Relaxed structures from a DFT study of randomly placed interstitial H atoms in CoSi (P213); 6.2 per 100 lattice sites

They can include metastable forms, forms that only their symmetry keeps from distorting, and reference structures, such as a clean host or a free molecule. Many lattices were held, and may come from another functional. Learned potentials proposed many of the starting structures, and made any amorphous part.

A periodic cell (96 Co, 12 H and 96 Si atoms), relaxed in PBEsol with the lattice free:
204
Lattice="0.0013 -8.8157 -8.8163 0.0002 -8.8163 8.8169 -13.2235 0.0012 0.0009" pbc="T T T"
Co -12.594 -8.171 -8.165
Co -8.184 -8.176 -8.177
Co -5.061 -10.367 -7.262
Si -10.397 -8.069 -7.302
Si -1.588 -8.076 -7.311
Co -0.642 -10.381 -7.245
Si -5.863 -8.106 -7.223
H -13.039 -9.023 -6.812
H -8.615 -9.028 -6.805
H -10.853 -10.829 -6.405
Co -11.665 -9.458 -5.964
Co -7.265 -9.455 -5.97
Co -2.852 -9.46 -5.971
Si -3.714 -7.293 -5.91
Si -12.535 -7.218 -5.858
Si -8.099 -7.221 -5.869
Co -10.386 -11.658 -5.056
Co -5.972 -11.654 -5.072
Co -1.582 -11.681 -5.051
Si -5.081 -9.507 -5.09
Co -10.362 -7.264 -5.057
Co -1.541 -7.273 -5.07
Si -9.503 -5.092 -5.077
Si -9.52 -9.493 -5
Si -0.754 -9.529 -5.026
Co -5.956 -7.248 -5.029
Co -8.179 -12.568 -3.765
Co -3.771 -12.579 -3.767
Co -12.591 -8.167 -3.771
Co -3.756 -8.164 -3.761
Co -3.749 -3.772 -3.761
Co -12.592 -12.563 -3.748
Si -11.742 -10.321 -3.7
Si -7.271 -10.35 -3.726
Si -2.911 -10.333 -3.712
Co -8.156 -8.163 -3.746
Si -2.853 -5.961 -3.743
Si -11.706 -5.905 -3.714
Si -7.293 -5.904 -3.699
Si -10.406 -12.497 -2.91
Si -5.905 -12.521 -2.9
Si -1.523 -12.52 -2.882
Co -5.057 -10.368 -2.85
Si -10.405 -8.068 -2.891
Si -5.897 -8.129 -2.885
Si -1.517 -8.116 -2.884
Co -0.642 -5.965 -2.855
Si -10.332 -3.731 -2.89
Si -6.014 -3.706 -2.886
Si -1.474 -3.725 -2.887
Co -0.633 -14.755 -2.843
Co -9.462 -10.384 -2.825
Co -0.674 -10.364 -2.845
Co -9.453 -5.973 -2.849
Co -5.043 -5.956 -2.848
H -8.608 -13.408 -2.419
H -8.605 -9.011 -2.391
H -4.195 -4.611 -2.396
Co -11.658 -13.87 -1.553
Co -7.238 -13.858 -1.56
Co -2.854 -13.869 -1.55
Co -11.663 -9.463 -1.556
Co -2.849 -9.462 -1.563
Co -11.665 -5.063 -1.556
Co -2.836 -5.051 -1.564
Si -12.537 -16.1 -1.512
Si -3.707 -16.11 -1.499
Si -8.13 -16.035 -1.511
Si -12.57 -11.676 -1.525
Si -3.714 -11.706 -1.52
Si -8.1 -11.648 -1.458
Co -7.249 -9.447 -1.546
Si -12.546 -7.301 -1.507
Si -3.711 -7.314 -1.515
Si -8.108 -7.236 -1.459
Co -7.256 -5.056 -1.535
Si -12.533 -2.912 -1.53
Si -8.143 -2.919 -1.496
Si -3.683 -2.843 -1.453
Co -10.372 -16.077 -0.654
Si -5.082 -13.899 -0.681
Si -0.704 -13.906 -0.683
Si -5.08 -9.509 -0.692
Si -0.696 -9.501 -0.691
Si -9.509 -5.113 -0.695
Si -0.674 -5.102 -0.689
Co -5.945 -2.862 -0.665
Si -5.024 -0.73 -0.689
Co -5.971 -16.072 -0.644
Co -1.548 -16.066 -0.636
Si -9.477 -13.967 -0.626
Co -10.369 -11.671 -0.643
Co -5.958 -11.658 -0.645
Co -1.553 -11.67 -0.65
Si -9.559 -9.501 -0.609
Co -10.375 -7.264 -0.648
Co -5.952 -7.265 -0.648
Co -1.559 -7.25 -0.649
Si -5.132 -5.12 -0.621
Co -10.372 -2.875 -0.647
Co -1.54 -2.846 -0.637
Si -9.577 -0.711 -0.639
H -6.817 -17.421 -0.181
H -11.235 -13.009 -0.197
Co -3.774 -16.979 0.643
Co -3.746 -12.574 0.631
Co -12.577 -8.175 0.642
Co -8.167 -8.174 0.648
Co -3.749 -8.179 0.635
Co -3.761 -3.765 0.647
Si -11.755 -1.541 0.589
Si -11.735 -14.79 0.738
Si -7.281 -14.715 0.721
Si -2.899 -14.727 0.686
Co -12.576 -12.575 0.652
Co -8.171 -12.577 0.65
Si -11.716 -10.324 0.699
Si -7.293 -10.325 0.707
Si -2.882 -10.329 0.664
Si -11.724 -5.94 0.683
Si -7.301 -5.937 0.709
Si -2.89 -5.917 0.679
Co -12.578 -3.762 0.651
Co -8.17 -3.784 0.661
Si -7.283 -1.627 0.714
Si -2.882 -1.51 0.707
Si -5.909 -12.532 1.502
Si -1.512 -12.54 1.508
Si -10.337 -8.121 1.518
Si -5.921 -8.134 1.492
Si -1.502 -8.137 1.489
Co -9.464 -5.986 1.548
Si -10.329 -3.813 1.467
Si -5.919 -3.722 1.516
Si -1.527 -3.74 1.508
Co -9.457 -14.786 1.575
Co -5.051 -14.773 1.553
Co -0.652 -14.779 1.56
Si -10.282 -12.51 1.596
Co -9.462 -10.369 1.57
Co -5.041 -10.377 1.551
Co -0.644 -10.384 1.552
Co -5.067 -5.965 1.559
Co -0.65 -5.974 1.562
Co -9.482 -1.57 1.567
Si -3.665 -11.732 2.81
Co -11.654 -9.464 2.849
Co -2.843 -9.474 2.844
Si -3.686 -7.29 2.786
Co -11.677 -5.056 2.845
Co -11.651 -13.856 2.856
Co -2.845 -13.88 2.854
Co -7.246 -13.844 2.867
Si -12.519 -11.71 2.897
Si -8.125 -11.7 2.9
Co -7.264 -9.453 2.856
Si -12.534 -7.306 2.883
Si -8.138 -7.306 2.884
Co -7.268 -5.064 2.858
Co -2.859 -5.064 2.852
Si -12.617 -2.96 2.912
Si -8.13 -2.921 2.891
Si -3.717 -2.888 2.884
Si -5.085 -13.924 3.704
Si -0.693 -13.901 3.72
Co -5.946 -11.676 3.747
Si -0.616 -9.553 3.693
Si -9.508 -9.494 3.711
Si -5.112 -9.457 3.654
Co -5.953 -7.258 3.748
Si -9.512 -5.102 3.694
Si -0.696 -5.097 3.716
Si -5.11 -5.027 3.67
Co -10.363 -11.653 3.787
Co -1.56 -11.665 3.764
Co -10.378 -7.253 3.757
Co -1.573 -7.254 3.769
H -2.403 -8.612 4.185
H -4.613 -11.231 4.601
H -4.6 -6.814 4.617
Co -12.569 -12.573 5.049
Co -12.596 -8.156 5.04
Co -8.177 -12.564 5.058
Si -7.3 -10.351 5.052
Si -11.705 -10.322 5.096
Co -8.167 -8.157 5.068
Co -3.766 -8.192 5.056
Si -11.727 -5.904 5.071
Si -7.283 -5.933 5.065
Si -2.828 -5.857 5.117
Si -2.821 -10.374 5.169
Si -5.941 -8.156 5.939
Si -10.408 -8.081 5.895
Co -9.473 -5.949 5.948
Co -9.457 -10.376 5.974
Co -5.054 -10.382 5.96
Co -0.628 -10.362 5.966
Si -1.459 -8.089 5.99
Co -5.052 -5.974 5.972
H -8.625 -9.029 6.415
Co -11.676 -9.448 7.242
Co -7.263 -9.488 7.281
Co -2.833 -9.449 7.259
Si -0.693 -9.505 8.116

A periodic cell (96 Co, 12 H and 96 Si atoms), relaxed in PBEsol with the lattice free:
204
Lattice="4.4094 -8.8188 4.4086 13.2298 4.4096 -0.0015 -0.0016 4.4097 13.2279" pbc="T T T"
Co 5.055 0.651 0.647
Si 10.414 2.968 0.698
Si 2.812 0.733 1.489
Si 7.278 0.66 1.529
Co 3.76 -1.564 1.561
Si 11.785 0.699 1.577
Co 8.179 2.845 1.556
Co 12.597 2.862 1.561
H 4.602 -0.214 1.987
Si 5.124 -2.932 2.818
Si 9.543 -2.917 2.821
Co 10.382 -0.651 2.837
Co 1.554 -0.646 2.843
Si 9.582 1.513 2.833
Co 5.945 -0.659 2.864
Co 14.795 -0.639 2.855
Si 13.93 1.518 2.895
Si 5.109 1.571 2.926
Co 10.379 3.762 2.865
Si 3.714 -5.116 3.718
Si 8.127 -5.115 3.695
Si 12.561 -0.691 3.717
Si 8.133 -0.627 3.659
Si 12.557 3.722 3.712
Si 8.129 3.804 3.664
Co 2.847 -2.859 3.762
Co 7.25 -2.841 3.76
Co 11.658 -2.83 3.751
Co 16.081 -2.847 3.779
Si 3.637 -0.637 3.751
Co 2.84 1.564 3.752
Co 7.264 1.584 3.753
Co 11.693 1.552 3.769
H 4.194 -2.41 4.612
H 8.611 -2.399 4.611
H 8.625 2.017 4.609
Co 9.466 -3.757 5.042
Co 13.871 -3.764 5.048
Co 5.05 0.651 5.046
Co 5.044 -8.159 5.054
Si 10.353 -5.953 5.061
Si 5.905 -5.926 5.077
Co 5.038 -3.761 5.055
Si 1.493 -1.525 5.107
Si 5.962 -1.462 5.109
Si 10.414 -1.457 5.113
Si 14.746 -1.51 5.102
Co 0.648 0.633 5.065
Co 13.885 0.648 5.058
Co 9.461 0.652 5.051
Si 5.92 2.9 5.115
Si 10.442 2.918 5.093
Si 7.205 -3.693 5.922
Si 11.728 -3.69 5.904
Si 16.13 -3.707 5.935
Si 2.888 0.688 5.938
Si 11.739 0.705 5.937
Si 11.74 5.107 5.937
Co 3.764 -5.958 5.975
Co 8.171 -5.96 5.956
Si 2.856 -3.753 5.954
Co 3.738 -1.553 5.966
Co 8.187 -1.554 5.972
Co 12.597 -1.542 5.968
Si 7.277 0.67 5.951
Co 3.763 2.833 5.972
Co 8.172 2.852 5.968
Co 12.595 2.861 5.98
H 9.019 -4.587 6.392
H 9.033 4.213 6.414
Co 10.385 -5.036 7.24
Si 5.081 -7.308 7.311
Co 5.963 -5.062 7.261
Si 5.05 -2.873 7.3
Si 13.931 -2.886 7.288
Co 1.56 -0.654 7.265
Co 5.949 -0.659 7.262
Co 14.774 -0.656 7.282
Co 10.38 -0.621 7.266
Si 0.695 1.496 7.314
Si 5.093 1.512 7.312
Si 9.507 1.512 7.32
Si 13.921 1.515 7.307
Co 5.974 3.763 7.256
Co 10.381 3.766 7.261
Si 9.533 -2.81 7.355
Si 3.704 -5.108 8.136
Si 3.698 -0.68 8.144
Si 8.115 -0.67 8.142
Si 12.543 -0.677 8.121
Si 3.729 3.7 8.143
Si 12.555 3.721 8.132
Si 8.157 -5.162 8.178
Co 2.846 -2.853 8.179
Co 16.086 -2.871 8.17
Co 7.263 -2.849 8.174
Co 11.679 -2.827 8.164
Co 2.849 1.557 8.174
Co 7.252 1.553 8.163
Co 11.672 1.566 8.165
Si 8.074 3.698 8.204
Co 11.674 5.974 8.173
H 6.388 -4.203 8.61
Co 9.461 -3.754 9.449
Co 5.057 -3.767 9.474
Co 13.875 -3.766 9.468
Si 5.875 -1.491 9.451
Si 10.341 -1.486 9.508
Si 14.771 -1.543 9.48
Co 5.051 0.652 9.468
Co 9.447 0.654 9.467
Co 13.874 0.651 9.476
Si 1.525 2.89 9.524
Si 5.912 2.884 9.519
Si 10.323 2.892 9.495
Si 14.753 2.908 9.51
Co 9.465 5.033 9.46
Co 13.886 5.059 9.467
Si 5.898 -6.005 9.559
Si 11.644 -3.675 10.314
Si 2.9 0.698 10.336
Si 7.292 0.7 10.331
Si 11.643 0.744 10.315
Si 16.125 0.69 10.32
Si 7.296 5.087 10.334
Si 11.735 5.087 10.315
Si 7.375 -3.771 10.377
Co 3.771 -1.569 10.391
Co 8.175 -1.561 10.377
Co 12.595 -1.564 10.385
Co 16.985 -1.554 10.38
Co 8.169 2.84 10.387
Co 3.761 2.852 10.38
Co 12.576 2.861 10.357
Co 12.578 7.258 10.383
H 13.425 -0.199 10.824
H 6.814 -1.994 11.235
Si 9.523 5.92 11.622
Co 5.986 -5.059 11.665
Si 5.039 -2.943 11.739
Si 9.525 -2.891 11.727
Co 5.966 -0.647 11.669
Co 10.381 -0.648 11.662
Co 14.795 -0.639 11.673
Si 5.094 1.519 11.709
Si 9.505 1.508 11.717
Si 13.919 1.612 11.72
Co 1.553 3.766 11.673
Co 5.964 3.763 11.676
Co 10.385 3.754 11.665
Co 14.811 3.774 11.67
Si 13.929 5.929 11.709
Si 13.932 -2.844 11.766
Si 3.722 -0.682 12.54
Si 17.029 -0.747 12.538
Si 3.713 3.719 12.524
Si 8.116 3.691 12.531
Si 12.606 3.692 12.521
Si 12.553 8.136 12.538
Co 7.265 -2.852 12.592
Co 11.677 -2.868 12.578
Si 8.155 -0.674 12.558
Si 12.47 -0.701 12.607
Co 7.268 1.533 12.568
Co 2.853 1.567 12.589
Co 11.682 1.562 12.568
Co 16.075 1.557 12.594
Co 7.277 5.952 12.571
Co 11.66 5.974 12.585
H 15.233 0.211 13.039
H 10.831 4.616 13.011
H 8.625 6.411 13.426
Co 5.053 -3.769 13.883
Co 9.463 -3.772 13.871
Si 5.919 -1.523 13.93
Si 10.326 -1.54 13.924
Co 5.064 0.638 13.858
Co 9.484 0.632 13.874
Co 13.87 0.643 13.864
Si 10.33 2.82 13.945
Si 1.509 2.901 13.91
Si 5.942 2.862 13.877
Si 14.76 2.918 13.935
Co 9.466 5.038 13.865
Co 13.877 5.061 13.864
Si 14.736 -1.572 13.965
Si 2.895 0.679 14.732
Si 7.315 0.67 14.727
Si 11.712 0.691 14.741
Si 7.303 -3.728 14.75
Co 3.766 -1.555 14.788
Co 8.169 -1.568 14.774
Co 12.561 -1.559 14.789
Si 16.171 0.704 14.819
Co 8.159 2.846 14.781
Co 12.589 2.851 14.777
Si 5.105 -2.89 16.127
Si 9.496 -2.905 16.106
Co 10.367 -0.662 16.084
Co 5.969 -0.647 16.078
Co 14.784 -0.646 16.077
Si 13.931 1.531 16.12
Si 12.523 -0.615 16.898
Co 7.263 -2.85 16.985

A periodic cell (96 Co, 12 H and 96 Si atoms), relaxed in PBEsol with the lattice free:
204
Lattice="-0.0007 -8.818 -8.8166 -0.0013 -8.8177 8.8163 -13.2299 -4.4104 0.0003" pbc="T T T"
Co -12.582 -12.576 -8.166
Si -2.887 -10.313 -8.118
Si -10.35 -12.536 -7.307
Co -0.649 -10.363 -7.26
Si -1.511 -8.121 -7.306
Co -5.058 -10.39 -7.244
H -6.417 -10.819 -6.4
Co -11.676 -13.872 -5.966
Co -7.264 -13.862 -5.97
Co -7.259 -9.46 -5.971
Co -2.858 -9.453 -5.972
Si -12.543 -11.716 -5.927
Si -8.207 -11.746 -5.903
Si -3.704 -11.704 -5.919
Si -3.716 -7.307 -5.933
Si -9.529 -13.92 -5.091
Si -5.076 -13.889 -5.069
Co -10.39 -11.679 -5.055
Si -9.517 -9.522 -5.091
Si -5.084 -9.469 -5.07
Si -0.688 -9.504 -5.115
Co -5.969 -7.257 -5.053
Co -1.558 -7.256 -5.058
Co -5.971 -11.669 -5.049
Co -1.552 -11.663 -5.036
Co -12.577 -12.589 -3.775
Co -8.174 -12.58 -3.762
Co -3.753 -12.574 -3.755
Si -2.944 -10.318 -3.784
Co -12.587 -8.184 -3.76
Co -8.179 -8.186 -3.763
Si -2.94 -5.917 -3.8
Co -12.563 -16.977 -3.749
Si -11.709 -14.738 -3.719
Si -7.319 -14.718 -3.716
Si -2.895 -14.746 -3.699
Si -11.702 -10.328 -3.733
Si -7.309 -10.335 -3.704
Co -3.754 -8.15 -3.745
Si -1.495 -8.186 -2.954
Si -10.34 -16.941 -2.894
Co -5.055 -14.787 -2.855
Co -0.639 -14.798 -2.857
Si -1.49 -12.604 -2.931
Si -10.333 -12.539 -2.912
Si -5.934 -12.54 -2.887
Co -5.053 -10.379 -2.85
Co -0.642 -10.388 -2.858
Si -10.335 -8.134 -2.894
Si -5.939 -8.131 -2.898
Co -5.058 -5.963 -2.856
Si -1.508 -3.696 -2.918
Co -9.472 -14.786 -2.847
Co -9.469 -10.381 -2.85
Co -0.645 -5.974 -2.847
H -1.998 -10.823 -1.997
H -1.991 -6.41 -2.01
Co -11.66 -18.286 -1.562
Co -7.267 -18.283 -1.561
Si -8.102 -16.131 -1.576
Co -11.681 -13.885 -1.559
Co -2.834 -13.859 -1.555
Si -12.471 -11.73 -1.596
Co -11.661 -9.473 -1.565
Co -7.259 -9.468 -1.557
Co -2.838 -9.452 -1.559
Co -7.293 -5.062 -1.568
Co -2.863 -5.048 -1.575
Si -12.53 -16.134 -1.513
Si -3.697 -16.05 -1.467
Co -7.267 -13.879 -1.55
Si -3.785 -11.758 -1.504
Si -8.125 -11.706 -1.529
Si -3.814 -7.354 -1.506
Si -12.514 -7.294 -1.52
Si -8.145 -7.322 -1.523
Si -3.754 -2.862 -1.523
Si -9.533 -13.848 -0.75
Si -9.523 -18.331 -0.684
Co -5.958 -16.091 -0.664
Si -5.097 -13.919 -0.697
Si -0.675 -13.927 -0.695
Co -10.379 -11.653 -0.654
Si -9.496 -9.501 -0.7
Si -5.106 -9.537 -0.692
Si -0.651 -9.509 -0.679
Si -9.531 -5.095 -0.686
Si -5.138 -5.107 -0.705
Si -0.602 -5.019 -0.746
Co -5.97 -2.856 -0.651
Co -1.563 -2.838 -0.653
Si -5.156 -18.334 -0.608
Co -10.376 -16.077 -0.638
Co -1.549 -16.077 -0.648
Co -5.984 -11.683 -0.639
Co -1.555 -11.672 -0.646
Co -10.378 -7.26 -0.641
Co -5.99 -7.269 -0.64
Co -1.569 -7.249 -0.634
H -2.413 -4.186 -0.2
H -9.027 -15.626 0.205
H -0.199 -6.814 0.196
Si -7.367 -19.151 0.629
Co -12.575 -16.998 0.639
Co -8.173 -16.977 0.649
Co -3.77 -16.993 0.64
Co -12.589 -12.562 0.645
Co -8.177 -12.599 0.638
Co -3.748 -12.591 0.634
Si -7.379 -5.916 0.615
Co -3.771 -3.766 0.642
Si -11.72 -19.158 0.691
Si -11.725 -14.754 0.689
Si -7.203 -14.731 0.676
Si -2.876 -14.74 0.692
Si -2.897 -10.352 0.691
Si -11.634 -10.269 0.7
Si -7.313 -10.334 0.678
Co -12.582 -8.158 0.656
Co -8.182 -8.172 0.652
Co -3.761 -8.194 0.657
Si -2.978 -5.977 0.664
Si -11.717 -5.915 0.695
Co -8.18 -3.753 0.653
Si -10.365 -16.99 1.545
Si -5.921 -16.924 1.525
Si -1.492 -12.559 1.509
Si -10.397 -12.485 1.496
Si -5.891 -12.548 1.51
Co -0.637 -10.395 1.547
Si -5.938 -8.206 1.451
Si -1.524 -8.24 1.515
Si -10.346 -8.106 1.511
Co -0.649 -5.948 1.545
Si -5.929 -3.776 1.469
Co -9.469 -19.193 1.562
Co -9.473 -14.795 1.567
Co -5.039 -14.78 1.555
Co -0.645 -14.788 1.552
Co -9.453 -10.373 1.572
Co -5.057 -10.395 1.558
Co -9.471 -5.956 1.564
Co -5.07 -5.984 1.559
Si -1.47 -3.676 1.585
H -8.613 -13.444 1.996
H -6.44 -6.408 2.4
H -1.988 -6.408 2.413
Co -11.658 -13.87 2.834
Co -2.853 -13.877 2.84
Si -3.666 -11.735 2.823
Co -2.846 -5.054 2.839
Co -11.684 -18.302 2.86
Si -12.533 -16.136 2.895
Si -8.136 -16.131 2.915
Co -7.257 -13.876 2.851
Si -12.542 -11.709 2.909
Si -8.069 -11.665 2.86
Co -11.689 -9.463 2.855
Co -7.276 -9.452 2.856
Co -2.863 -9.483 2.87
Si -12.535 -7.285 2.905
Si -8.21 -7.33 2.898
Si -3.778 -7.347 2.908
Si -5.095 -13.925 3.715
Si -0.69 -13.922 3.708
Co -1.545 -11.679 3.744
Si -0.664 -9.521 3.707
Si -9.552 -9.445 3.687
Si -5.122 -9.449 3.659
Co -10.384 -16.093 3.762
Si -9.563 -13.951 3.797
Co -10.378 -11.675 3.762
Co -5.967 -11.67 3.771
Co -10.393 -7.252 3.762
Co -1.564 -7.266 3.763
Co -5.993 -7.248 3.755
Si -0.653 -5.08 3.757
H -9.034 -11.235 4.624
H -4.605 -11.219 4.606
Co -12.579 -12.589 5.047
Co -8.176 -12.589 5.041
Co -8.19 -8.167 5.042
Si -11.724 -14.756 5.103
Si -7.32 -14.767 5.102
Co -3.762 -12.565 5.061
Si -11.721 -10.337 5.105
Si -7.261 -10.277 5.11
Si -2.784 -10.309 5.087
Co -3.767 -8.18 5.058
Si -5.958 -12.572 5.944
Si -5.987 -8.073 5.911
Si -1.486 -8.125 5.942
Co -9.48 -14.793 5.978
Si -10.369 -12.563 5.958
Co -9.466 -10.379 5.968
Co -5.066 -10.356 5.959
Co -0.635 -10.369 5.979
H -4.194 -9.01 6.419
Co -11.685 -13.884 7.271
Si -12.534 -11.714 7.31
Si -8.144 -11.721 7.308
Co -2.848 -9.465 7.267
Si -0.675 -9.492 8.137
Co -10.381 -11.668 8.169
